Relaxed structures from a DFT study of the reaction PH3(g) → PH2* + H* (dissociative adsorption) at the two atoms of one dimer (bare Si and bare Si) on clean Si(001)-2×1, with one As atom just under the site

They can include metastable forms and reference structures, such as a clean host or a free molecule. Learned potentials proposed many of the starting structures, and made any amorphous part.

A slab (AsH35PSi111, net moment 1 μB), relaxed in r2SCAN+rVV10 with the first 64 atoms held:
148
Lattice="15.3748 0 0 0 15.3748 0 0 0 25" pbc="T T F"
H 1.922 0.789 6
H 5.766 0.789 6
H 9.609 0.789 6
H 13.453 0.789 6
H 1.922 3.055 6
H 5.766 3.055 6
H 9.609 3.055 6
H 13.453 3.055 6
H 1.922 4.633 6
H 5.766 4.633 6
H 9.609 4.633 6
H 13.453 4.633 6
H 1.922 6.899 6
H 5.766 6.899 6
H 9.609 6.899 6
H 13.453 6.899 6
H 1.922 8.476 6
H 5.766 8.476 6
H 9.609 8.476 6
H 13.453 8.476 6
H 1.922 10.742 6
H 5.766 10.742 6
H 9.609 10.742 6
H 13.453 10.742 6
H 1.922 12.32 6
H 5.766 12.32 6
H 9.609 12.32 6
H 13.453 12.32 6
H 1.922 14.586 6
H 5.766 14.586 6
H 9.609 14.586 6
H 13.453 14.586 6
Si 1.922 1.922 6.968
Si 5.766 1.922 6.968
Si 9.609 1.922 6.968
Si 13.453 1.922 6.968
Si 1.922 5.766 6.968
Si 5.766 5.766 6.968
Si 9.609 5.766 6.968
Si 13.453 5.766 6.968
Si 1.922 9.609 6.968
Si 5.766 9.609 6.968
Si 9.609 9.609 6.968
Si 13.453 9.609 6.968
Si 1.922 13.453 6.968
Si 5.766 13.453 6.968
Si 9.609 13.453 6.968
Si 13.453 13.453 6.968
Si 0 1.922 8.327
Si 3.844 1.922 8.327
Si 7.687 1.922 8.327
Si 11.531 1.922 8.327
Si 0 5.766 8.327
Si 3.844 5.766 8.327
Si 7.687 5.766 8.327
Si 11.531 5.766 8.327
Si 0 9.609 8.327
Si 3.844 9.609 8.327
Si 7.687 9.609 8.327
Si 11.531 9.609 8.327
Si 0 13.453 8.327
Si 3.844 13.453 8.327
Si 7.687 13.453 8.327
Si 11.531 13.453 8.327
Si 3.861 -0.001 9.687
Si 7.633 0.001 9.685
Si 11.551 -0.001 9.683
Si 15.312 0.001 9.683
Si 3.892 3.842 9.672
Si 7.666 3.842 9.671
Si 11.588 3.845 9.683
Si 15.349 3.844 9.683
Si 3.859 7.688 9.684
Si 7.642 7.687 9.685
Si 11.558 7.688 9.683
Si 15.314 7.686 9.685
Si 3.909 11.531 9.685
Si 7.676 11.532 9.69
Si 11.584 11.531 9.692
Si 15.356 11.532 9.687
Si 1.891 -0.001 10.944
Si 1.944 3.841 10.937
Si 9.623 3.831 10.935
Si 1.895 7.689 10.948
Si 1.953 11.532 10.942
Si 9.59 15.372 10.946
Si 9.599 7.71 10.952
Si 9.632 11.533 10.968
Si 13.425 0.004 11.141
Si 5.784 3.815 11.111
Si 13.475 3.846 11.144
Si 5.747 7.712 11.129
Si 13.429 7.689 11.146
Si 5.797 11.531 11.143
Si 13.479 11.532 11.145
Si 5.741 15.364 11.14
Si 9.7 5.768 12.217
Si 1.918 1.924 12.266
Si 9.615 1.916 12.257
Si 1.93 5.76 12.265
Si 1.927 9.612 12.273
Si 9.627 9.615 12.301
Si 1.921 13.453 12.272
Si 9.603 13.462 12.284
Si 5.76 1.913 12.542
Si 5.711 5.751 12.471
Si 13.449 13.459 12.547
Si 13.439 1.927 12.55
Si 13.444 5.765 12.553
Si 5.778 9.618 12.564
Si 13.452 9.609 12.553
Si 5.772 13.448 12.56
Si 7.81 1.811 13.749
As 7.823 5.84 13.698
Si 0.1 1.818 13.801
Si 3.735 2.024 13.794
Si 11.41 2.049 13.804
Si 3.742 5.658 13.811
Si 11.416 5.668 13.819
Si 0.11 5.87 13.802
Si 0.107 9.5 13.801
Si 7.807 9.501 13.813
Si 3.744 9.723 13.804
Si 11.433 9.697 13.808
Si 3.738 13.343 13.804
Si 11.426 13.365 13.804
Si 0.101 13.561 13.8
Si 7.796 13.557 13.82
Si 10.538 0.016 14.52
Si 0.987 3.842 14.546
Si 2.862 7.696 14.534
Si 0.976 11.532 14.535
Si 8.692 11.526 14.54
Si 2.848 15.37 14.529
Si 8.594 3.807 14.731
Si 10.633 7.69 14.672
Si 8.316 0.023 15.248
Si 10.912 11.535 15.231
Si 0.626 0.002 15.258
Si 3.226 3.835 15.267
Si 10.924 3.854 15.31
Si 0.64 7.684 15.259
Si 8.329 7.675 15.295
Si 3.2 11.533 15.261
H 6.046 4.086 16.633
P 7.453 3.979 16.726
H 7.622 2.845 17.539
H 7.801 5.041 17.579
